Relaxed structures: Fm-3m Pt(111) on Fm-3m Pd(111)

7 cells of Pt(111) on 7 of Pd(111), with [1-32] along [2-31]; the film is strained by −1.0% and −1.0% in the plane and +1.5% along its normal. The learned potential PET-MAD placed the film on the substrate, for up to three pairs of terminations. DFT then relaxed up to 6 Å on each side of the interface, with the rest of the substrate held and the rest of the film rigid, and the same atoms of each slab alone.

The interface (Pd42Pt42), relaxed in r2SCAN+rVV10:
84
Lattice="-1.3779 7.1597 0 -5.5115 -4.7731 0 0 0 38.4" pbc="T T F"
Pd -5.509 -1.591 6.657
Pd -2.753 -1.591 6.657
Pd -4.131 0.795 6.657
Pd -1.375 0.795 6.657
Pd -5.509 3.182 6.657
Pd -2.753 3.182 6.657
Pd -1.375 5.568 6.657
Pd -5.511 -3.185 8.912
Pd -4.133 -0.799 8.912
Pd -1.377 -0.799 8.912
Pd -5.51 1.588 8.912
Pd -2.755 1.588 8.912
Pd -4.133 3.975 8.912
Pd -1.377 3.975 8.912
Pd -4.134 -2.387 11.14
Pd -5.511 0 11.14
Pd -2.756 0 11.14
Pd 0 0 11.14
Pd -4.134 2.387 11.14
Pd -1.378 2.387 11.14
Pd -2.756 4.773 11.14
Pd -5.508 -1.591 13.379
Pd -2.755 -1.585 13.38
Pd -4.136 0.795 13.378
Pd -1.374 0.799 13.38
Pd -5.509 3.181 13.38
Pd -2.755 3.185 13.37
Pd -1.379 5.571 13.381
Pd -5.495 -3.191 15.631
Pd -4.133 -0.793 15.632
Pd -1.37 -0.778 15.633
Pd -5.524 1.591 15.629
Pd -2.757 1.59 15.599
Pd -4.13 3.989 15.607
Pd -1.372 3.979 15.605
Pd -4.135 2.411 17.824
Pd -1.391 2.37 17.824
Pd -2.723 4.767 17.84
Pd -4.125 -2.375 17.893
Pd -5.5 -0.003 17.881
Pd -2.778 -0.005 17.877
Pd -0.007 0.007 17.953
Pt -4.618 -3.541 20.25
Pt -4.232 -0.803 20.201
Pt -6.422 0.89 20.234
Pt -1.666 0.24 20.25
Pt -3.833 1.908 20.303
Pt -1.284 2.965 20.301
Pt -3.473 4.645 20.287
Pt -3.656 -2.28 22.554
Pt -5.806 -0.571 22.557
Pt -3.255 0.436 22.561
Pt -0.699 1.459 22.576
Pt -5.428 2.154 22.574
Pt -2.862 3.174 22.597
Pt -2.459 5.899 22.569
Pt -2.666 -1.034 24.85
Pt -5.223 -2.054 24.85
Pt -0.106 -0.01 24.86
Pt -4.828 0.672 24.853
Pt -2.273 1.692 24.865
Pt -4.437 3.405 24.863
Pt -1.872 4.422 24.863
Pt -4.633 -3.53 27.136
Pt -4.239 -0.803 27.136
Pt -1.68 0.22 27.136
Pt -6.404 0.902 27.136
Pt -3.845 1.925 27.136
Pt -1.287 2.948 27.136
Pt -3.452 4.652 27.136
Pt -3.647 -2.281 29.419
Pt -5.812 -0.577 29.419
Pt -3.254 0.446 29.419
Pt -0.695 1.469 29.419
Pt -5.419 2.151 29.419
Pt -2.86 3.174 29.419
Pt -2.466 5.901 29.419
Pt -5.225 -2.055 31.742
Pt -2.666 -1.032 31.742
Pt -0.107 -0.009 31.742
Pt -4.832 0.673 31.742
Pt -2.273 1.696 31.742
Pt -4.438 3.4 31.742
Pt -1.879 4.423 31.742

The strained slab of Fm-3m Pt(111) alone (Pt42), relaxed in r2SCAN+rVV10:
42
Lattice="-1.3779 7.1597 0 -5.5115 -4.7731 0 0 0 25.6" pbc="T T F"
Pt -4.627 -3.534 7.053
Pt -4.233 -0.807 7.053
Pt -1.674 0.216 7.053
Pt -6.398 0.898 7.053
Pt -3.84 1.921 7.053
Pt -1.281 2.944 7.053
Pt -3.446 4.648 7.053
Pt -3.64 -2.287 9.376
Pt -5.805 -0.582 9.376
Pt -3.247 0.441 9.376
Pt -0.688 1.464 9.376
Pt -5.412 2.146 9.376
Pt -2.853 3.168 9.376
Pt -2.459 5.896 9.376
Pt -5.214 -2.058 11.659
Pt -2.655 -1.035 11.659
Pt -0.096 -0.012 11.659
Pt -4.82 0.669 11.659
Pt -2.261 1.692 11.659
Pt -4.426 3.397 11.659
Pt -1.868 4.42 11.659
Pt -4.62 -3.535 13.94
Pt -4.226 -0.807 13.94
Pt -1.667 0.216 13.94
Pt -6.391 0.898 13.94
Pt -3.832 1.92 13.94
Pt -1.273 2.943 13.94
Pt -3.438 4.648 13.94
Pt -3.634 -2.286 16.224
Pt -5.799 -0.581 16.224
Pt -3.24 0.442 16.224
Pt -0.681 1.465 16.224
Pt -5.405 2.147 16.224
Pt -2.847 3.169 16.224
Pt -2.453 5.897 16.224
Pt -5.212 -2.059 18.547
Pt -2.653 -1.036 18.547
Pt -0.094 -0.013 18.547
Pt -4.818 0.669 18.547
Pt -2.259 1.691 18.547
Pt -4.425 3.396 18.547
Pt -1.866 4.419 18.547
